Relaxed structures: HgGaSbTe

The amount of Se in HgGaSbTe was varied, by putting it in place of one Te atom in cells of 64, 32 and 16 atoms. In each cell the atoms and the lattice relaxed.

HgGaSbTe (R3m), relaxed in PBEsol+D3(BJ) (VASP):
{"group": "R3m", "cell": {"a": 4.377, "c": 21.887}, "sites": [["Ga", "3a", 0, 0, 0.4929], ["Hg", "3a", 0, 0, 0.0002], ["Sb", "3a", 0, 0, 0.1237], ["Te", "3a", 0, 0, 0.6127]]}

HgGaSbTe (R3m), relaxed in r2SCAN+rVV10 (our DFT code):
{"group": "R3m", "cell": {"a": 4.423, "c": 22.204}, "sites": [["Ga", "3a", 0, 0, 0.493], ["Hg", "3a", 0, 0, 0.0009], ["Sb", "3a", 0, 0, 0.1236], ["Te", "3a", 0, 0, 0.6119]]}

HgGaSbTe (R3m), relaxed in MS1 (VASP):
{"group": "R3m", "cell": {"a": 4.452, "c": 22.161}, "sites": [["Ga", "3a", 0, 0, 0.4933], ["Hg", "3a", 0, 0, 0.9997], ["Sb", "3a", 0, 0, 0.123], ["Te", "3a", 0, 0, 0.6135]]}

HgGaSbTe (R3m), relaxed in HISS (our DFT code):
{"group": "R3m", "cell": {"a": 4.416, "c": 22.041}, "sites": [["Ga", "3a", 0, 0, 0.493], ["Hg", "3a", 0, 0, 0.0001], ["Sb", "3a", 0, 0, 0.1237], ["Te", "3a", 0, 0, 0.6125]]}

Se substituting for Te in HgGaSbTe (R3m), 6.25% Se, relaxed in r2SCAN (our DFT code):
{"group": "R3m", "cell": {"a": 17.78, "c": 22.278}, "sites": [["Ga", "3a", 0, 0, 0.9994], ["Ga", "9b", 0.0004, 0.5002, 0.9922], ["Ga", "9b", "1/12", 0.1667, 0.6595], ["Ga", "9b", 0.1667, 0.0833, 0.3263], ["Ga", "18c", 0.0835, 0.4166, 0.6599], ["Hg", "3a", 0, 0, 0.5006], ["Hg", "9b", 0.0005, 0.5002, 0.501], ["Hg", "9b", 0.0796, 0.1591, 0.166], ["Hg", "9b", 0.1657, 0.0829, 0.8355], ["Hg", "18c", 0.0825, 0.4156, 0.1671], ["Sb", "3a", 0, 0, 0.6234], ["Sb", "9b", 0.0002, 0.5001, 0.6238], ["Sb", "9b", 0.0827, 0.1654, 0.2892], ["Sb", "9b", 0.1655, 0.0827, 0.9585], ["Sb", "18c", 0.0001, 0.2502, 0.6233], ["Se", "3a", 0, 0, 0.1102], ["Te", "9b", 0.0833, 0.1665, 0.7786], ["Te", "9b", 0.1669, 0.3339, 0.445], ["Te", "9b", 0.167, 0.0835, 0.4452], ["Te", "18c", 0, 0.2481, 0.1121]]}

Se substituting for Te in HgGaSbTe (R3m), 6.25% Se, relaxed in PBEsol (our DFT code):
{"group": "R3m", "cell": {"a": 17.691, "c": 22.072}, "sites": [["Ga", "3a", 0, 0, 0.9996], ["Ga", "9b", 0.0005, 0.5002, 0.9923], ["Ga", "9b", 0.0833, 0.1666, 0.6596], ["Ga", "9b", 0.1667, 0.0833, 0.3263], ["Ga", "18c", 0.0835, 0.4166, 0.6599], ["Hg", "3a", 0, 0, 0.4997], ["Hg", "9b", 0.0004, 0.5002, 0.5001], ["Hg", "9b", 0.0796, 0.1592, 0.1651], ["Hg", "9b", 0.1658, 0.0829, 0.8346], ["Hg", "18c", 0.0826, 0.4156, 0.1662], ["Sb", "3a", 0, 0, 0.6233], ["Sb", "9b", 0.0002, 0.5001, 0.6236], ["Sb", "9b", 0.0827, 0.1655, 0.289], ["Sb", "9b", 0.1654, 0.0827, 0.9584], ["Sb", "18c", 0.0001, 0.2501, 0.6232], ["Se", "3a", 0, 0, 0.1116], ["Te", "9b", 0.0832, 0.1665, 0.7795], ["Te", "9b", 0.1669, 0.3338, 0.4459], ["Te", "9b", 0.1669, 0.0835, 0.4461], ["Te", "18c", 0.0001, 0.2482, 0.113]]}

Se substituting for Te in HgGaSbTe (R3m), 6.25% Se, relaxed in HSE06 (our DFT code):
{"group": "R3m", "cell": {"a": 17.774, "c": 22.019}, "sites": [["Ga", "3a", 0, 0, 0.9987], ["Ga", "9b", 0.0002, 0.5001, 0.9919], ["Ga", "9b", 0.0833, 0.1666, 0.6594], ["Ga", "9b", 0.1669, 0.0834, 0.3261], ["Ga", "18c", 0.0835, 0.4167, 0.6597], ["Hg", "3a", 0, 0, 0.4999], ["Hg", "9b", 0.0001, 0.5001, 0.5002], ["Hg", "9b", 0.08, 0.1599, 0.1654], ["Hg", "9b", 0.1655, 0.0828, 0.8345], ["Hg", "18c", 0.0828, 0.4159, 0.1664], ["Sb", "3a", 0, 0, 0.6239], ["Sb", "9b", 0.0002, 0.5001, 0.6241], ["Sb", "9b", 0.0827, 0.1654, 0.2897], ["Sb", "9b", 0.1657, 0.0829, 0.9588], ["Sb", "18c", 0.0002, 0.2502, 0.6238], ["Se", "3a", 0, 0, 0.1106], ["Te", "9b", 0.0834, 0.1667, 0.7792], ["Te", "9b", 0.1669, 0.0834, 0.4458], ["Te", "9b", 0.1669, 0.3338, 0.4454], ["Te", "18c", 0.0001, 0.2483, 0.1127]]}

Se substituting for Te in HgGaSbTe (R3m), 12.5% Se, relaxed in r2SCAN (our DFT code):
{"group": "R3m", "cell": {"a": 8.881, "c": 44.378}, "sites": [["Ga", "3a", 0, 0, 0.2495], ["Ga", "3a", 0, 0, 0.7453], ["Ga", "9b", 0.0002, 0.5001, 0.7465], ["Ga", "9b", 0.1671, 0.3341, 0.5799], ["Hg", "3a", 0, 0, 0.0001], ["Hg", "3a", 0, 0, 0.5006], ["Hg", "9b", 0.0125, 0.5062, 0.9993], ["Hg", "9b", 0.1667, 0.3334, 0.8342], ["Sb", "3a", 0, 0, 0.0617], ["Sb", "3a", 0, 0, 0.5621], ["Sb", "9b", 0.0027, 0.5013, 0.0611], ["Sb", "9b", 0.1677, 0.3354, 0.8959], ["Se", "3a", 0, 0, 0.3051], ["Te", "3a", 0, 0, 0.8055], ["Te", "9b", 0.0001, 0.5, 0.8061], ["Te", "9b", 0.001, 0.5005, 0.3061]]}

Se substituting for Te in HgGaSbTe (R3m), 12.5% Se, relaxed in PBEsol (our DFT code):
{"group": "R3m", "cell": {"a": 8.84, "c": 43.949}, "sites": [["Ga", "3a", 0, 0, 0.2496], ["Ga", "3a", 0, 0, 0.7453], ["Ga", "9b", 0.0002, 0.5001, 0.7465], ["Ga", "9b", 0.167, 0.3341, 0.5799], ["Hg", "3a", 0, 0, 0.5001], ["Hg", "3a", 0, 0, 0.9996], ["Hg", "9b", 0.0124, 0.5062, 0.9989], ["Hg", "9b", 0.1667, 0.3334, 0.8337], ["Sb", "3a", 0, 0, 0.0616], ["Sb", "3a", 0, 0, 0.562], ["Sb", "9b", 0.0026, 0.5013, 0.0611], ["Sb", "9b", 0.1678, 0.3356, 0.8959], ["Se", "3a", 0, 0, 0.3059], ["Te", "3a", 0, 0, 0.806], ["Te", "9b", 0.0001, 0.5001, 0.8065], ["Te", "9b", 0.0012, 0.5006, 0.3066]]}

Se substituting for Te in HgGaSbTe (R3m), 12.5% Se, relaxed in HSE06 (our DFT code):
{"group": "R3m", "cell": {"a": 8.888, "c": 44.134}, "sites": [["Ga", "3a", 0, 0, 0.2505], ["Ga", "3a", 0, 0, 0.7547], ["Ga", "9b", 0.0006, 0.5003, 0.2535], ["Ga", "9b", 0.1669, 0.3337, 0.0868], ["Hg", "3a", 0, 0, 0.5002], ["Hg", "3a", 0, 0, 0.9998], ["Hg", "9b", 0.0004, 0.5002, 0.9995], ["Hg", "9b", 0.1723, 0.3445, 0.8343], ["Sb", "3a", 0, 0, 0.4382], ["Sb", "3a", 0, 0, 0.9379], ["Sb", "9b", 0.0019, 0.501, 0.9374], ["Sb", "9b", 0.168, 0.336, 0.7721], ["Se", "3a", 0, 0, 0.1945], ["Te", "3a", 0, 0, 0.6942], ["Te", "9b", 0.0001, 0.5, 0.6936], ["Te", "9b", 0.167, 0.3341, 0.5269]]}

Se substituting for Te in HgGaSbTe (R3m), 25% Se, relaxed in r2SCAN (our DFT code):
{"group": "R3m", "cell": {"a": 8.849, "c": 22.118}, "sites": [["Ga", "3a", 0, 0, 0.0031], ["Ga", "9b", 0.1671, 0.3342, 0.3401], ["Hg", "3a", 0, 0, 0.4992], ["Hg", "9b", 0.0126, 0.5063, 0.5004], ["Sb", "3a", 0, 0, 0.376], ["Sb", "9b", 0.0004, 0.5002, 0.3763], ["Se", "3a", 0, 0, 0.8907], ["Te", "9b", 0.0011, 0.5005, 0.8876]]}

Se substituting for Te in HgGaSbTe (R3m), 25% Se, relaxed in PBEsol (our DFT code):
{"group": "R3m", "cell": {"a": 8.806, "c": 21.914}, "sites": [["Ga", "3a", 0, 0, 0.9971], ["Ga", "9b", 0.0008, 0.5004, 0.9932], ["Hg", "3a", 0, 0, 0.4998], ["Hg", "9b", 0.1729, 0.3457, 0.832], ["Sb", "3a", 0, 0, 0.6239], ["Sb", "9b", 0.1667, 0.3335, 0.9569], ["Se", "3a", 0, 0, 0.1108], ["Te", "9b", 0.1673, 0.3346, 0.4466]]}

Se substituting for Te in HgGaSbTe (R3m), 25% Se, relaxed in PBEsol+D3(BJ) (VASP):
{"group": "R3m", "cell": {"a": 8.699, "c": 21.713}, "sites": [["Ga", "3a", 0, 0, 0.9968], ["Ga", "9b", 0.0007, 0.5004, 0.9932], ["Hg", "3a", 0, 0, 0.4999], ["Hg", "9b", 0.1733, 0.3466, 0.8323], ["Sb", "3a", 0, 0, 0.6239], ["Sb", "9b", 0.1667, 0.3334, 0.957], ["Se", "3a", 0, 0, 0.1104], ["Te", "9b", 0.1676, 0.3351, 0.4465]]}

Se substituting for Te in HgGaSbTe (R3m), 25% Se, relaxed in r2SCAN+rVV10 (our DFT code):
{"group": "R3m", "cell": {"a": 8.789, "c": 22.018}, "sites": [["Ga", "3a", 0, 0, 0.0035], ["Ga", "9b", 0.167, 0.3341, 0.34], ["Hg", "3a", 0, 0, 0.4993], ["Hg", "9b", 0.0138, 0.5069, 0.5004], ["Sb", "3a", 0, 0, 0.376], ["Sb", "9b", 0.0005, 0.5003, 0.3764], ["Se", "3a", 0, 0, 0.8909], ["Te", "9b", 0.0015, 0.5007, 0.8875]]}

Se substituting for Te in HgGaSbTe (R3m), 25% Se, relaxed in MS1 (VASP):
{"group": "R3m", "cell": {"a": 8.853, "c": 21.994}, "sites": [["Ga", "3a", 0, 0, 0.0028], ["Ga", "9b", 0.1668, 0.3336, 0.3391], ["Hg", "3a", 0, 0, 0.5009], ["Hg", "9b", 0.0094, 0.5047, 0.5016], ["Sb", "3a", 0, 0, 0.377], ["Sb", "9b", 0.0009, 0.5005, 0.3771], ["Se", "3a", 0, 0, 0.8896], ["Te", "9b", 0.0007, 0.5003, 0.8862]]}

Se substituting for Te in HgGaSbTe (R3m), 25% Se, relaxed in HSE06 (our DFT code):
{"group": "R3m", "cell": {"a": 8.863, "c": 21.913}, "sites": [["Ga", "3a", 0, 0, 0.9965], ["Ga", "9b", 0.1667, 0.3333, 0.3263], ["Hg", "3a", 0, 0, 0.4999], ["Hg", "9b", 0.1717, 0.3433, 0.8323], ["Sb", "3a", 0, 0, 0.6242], ["Sb", "9b", 0.1672, 0.3343, 0.9574], ["Se", "3a", 0, 0, 0.1099], ["Te", "9b", 0.1669, 0.3339, 0.4464]]}

Se substituting for Te in HgGaSbTe (R3m), 25% Se, relaxed in HISS (our DFT code):
{"group": "R3m", "cell": {"a": 8.787, "c": 21.799}, "sites": [["Ga", "3a", 0, 0, 0.4966], ["Ga", "9b", 0.1667, 0.3334, 0.8264], ["Hg", "3a", 0, 0, 0], ["Hg", "9b", 0.1714, 0.3428, 0.3323], ["Sb", "3a", 0, 0, 0.1241], ["Sb", "9b", 0.1671, 0.3342, 0.4574], ["Se", "3a", 0, 0, 0.61], ["Te", "9b", 0.1669, 0.3337, 0.9463]]}
